Relaxed structures: Cmc21 Mg2PN3(100) on Cmc21 Zn2PN3(100)

1 cell of Mg2PN3(100) on 1 of Zn2PN3(100), with [001] along [001]; the film is strained by +5.0% and −3.5% in the plane and −0.2% along its normal. The learned potential PET-MAD placed the film on the substrate, for up to three pairs of terminations. DFT then relaxed up to 6 Å on each side of the interface, with the rest of the substrate held and the rest of the film rigid, and the same atoms of each slab alone.

The interface (16 Mg, 48 N, 16 P and 16 Zn atoms), relaxed in r2SCAN+rVV10:
96
Lattice="4.9199 0 0 0 5.4378 0 0 0 50.4" pbc="T T F"
N 1.987 1.644 7.157
Zn 0.092 1.952 7.244
Zn 2.554 3.486 7.246
N 4.447 3.795 7.158
N 4.109 0.652 8.527
P 2.394 0.882 8.508
P 4.854 4.558 8.508
N 1.65 4.788 8.528
N 1.997 1.648 9.886
N 4.457 3.79 9.885
Zn 0.005 1.855 10.109
Zn 2.465 3.583 10.109
Zn 2.457 0.866 11.658
Zn 4.915 4.571 11.659
N 4.45 1.066 11.863
N 1.99 4.371 11.863
P 4.857 1.851 13.206
N 1.639 2.075 13.206
N 4.099 3.363 13.206
P 2.397 3.587 13.206
N 4.45 1.066 14.55
N 1.99 4.371 14.55
Zn 2.459 0.866 14.74
Zn 4.919 4.572 14.74
Zn 4.919 1.853 16.327
Zn 2.459 3.584 16.327
N 1.99 1.653 16.517
N 4.45 3.785 16.517
N 4.099 0.644 17.861
P 2.397 0.868 17.861
P 4.857 4.57 17.861
N 1.639 4.794 17.861
N 1.987 1.656 19.206
N 4.446 3.782 19.206
Zn 4.917 1.854 19.387
Zn 2.457 3.584 19.387
Zn 2.451 0.867 20.977
Zn 4.911 4.571 20.977
N 4.443 1.066 21.155
N 1.983 4.371 21.156
P 4.845 1.84 22.509
N 1.634 2.072 22.522
N 4.094 3.365 22.522
P 2.385 3.597 22.51
N 4.438 1.054 23.852
N 1.978 4.383 23.852
Zn 2.438 0.881 24.066
Zn 4.898 4.556 24.066
Mg 4.869 1.798 25.68
Mg 2.409 3.638 25.679
N 2.02 1.651 25.898
N 4.48 3.785 25.897
N 4.112 0.631 27.261
P 2.406 0.878 27.258
P 4.866 4.558 27.258
N 1.652 4.804 27.261
N 2.028 1.647 28.624
N 4.489 3.788 28.624
Mg 4.856 1.791 28.842
Mg 2.396 3.644 28.841
Mg 2.397 0.929 30.513
Mg 4.857 4.506 30.514
N 4.489 1.054 30.735
N 2.031 4.381 30.734
P 4.86 1.828 32.098
N 1.644 2.093 32.097
N 4.106 3.343 32.099
P 2.399 3.608 32.098
N 4.491 1.052 33.459
N 2.029 4.383 33.46
Mg 2.388 0.936 33.683
Mg 4.848 4.5 33.685
Mg 4.848 1.78 35.35
Mg 2.387 3.656 35.353
N 2.031 1.662 35.575
N 4.489 3.773 35.577
N 4.106 0.625 36.941
P 2.399 0.889 36.939
P 4.86 4.547 36.939
N 1.644 4.812 36.939
N 2.029 1.664 38.301
N 4.491 3.771 38.301
Mg 4.848 1.781 38.527
Mg 2.388 3.655 38.525
Mg 2.389 0.936 40.187
Mg 4.849 4.499 40.185
N 4.491 1.064 40.418
N 2.032 4.372 40.416
P 4.859 1.815 41.807
N 1.649 2.099 41.785
N 4.109 3.34 41.787
P 2.399 3.623 41.808
N 4.497 1.059 43.178
N 2.037 4.379 43.178
Mg 2.448 0.907 43.266
Mg 4.909 4.534 43.267

The strained slab of Cmc21 Mg2PN3(100) alone (16 Mg, 24 N and 8 P atoms), relaxed in r2SCAN+rVV10:
48
Lattice="4.9199 0 0 0 5.4378 0 0 0 30.72" pbc="T T F"
Mg 4.904 1.815 6.615
Mg 2.444 3.62 6.614
N 2.03 1.654 6.694
N 4.49 3.781 6.694
N 4.107 0.625 8.09
P 2.396 0.896 8.067
P 4.856 4.539 8.067
N 1.647 4.81 8.09
N 2.025 1.646 9.455
N 4.485 3.789 9.455
Mg 4.846 1.785 9.69
Mg 2.386 3.65 9.689
Mg 2.388 0.93 11.352
Mg 4.848 4.505 11.353
N 4.481 1.054 11.577
N 2.023 4.38 11.576
P 4.852 1.828 12.939
N 1.636 2.093 12.939
N 4.097 3.343 12.941
P 2.391 3.608 12.94
N 4.483 1.051 14.301
N 2.021 4.383 14.301
Mg 2.38 0.935 14.525
Mg 4.839 4.5 14.527
Mg 4.839 1.78 16.192
Mg 2.379 3.655 16.195
N 2.023 1.662 16.417
N 4.481 3.773 16.419
N 4.097 0.624 17.782
P 2.391 0.889 17.781
P 4.852 4.546 17.781
N 1.636 4.812 17.78
N 2.021 1.664 19.143
N 4.483 3.77 19.142
Mg 4.839 1.781 19.369
Mg 2.38 3.654 19.366
Mg 2.381 0.936 21.029
Mg 4.841 4.499 21.027
N 4.483 1.064 21.26
N 2.023 4.371 21.258
P 4.851 1.815 22.649
N 1.64 2.098 22.627
N 4.101 3.339 22.628
P 2.391 3.623 22.649
N 4.489 1.059 24.019
N 2.029 4.379 24.019
Mg 2.439 0.907 24.108
Mg 4.901 4.534 24.109
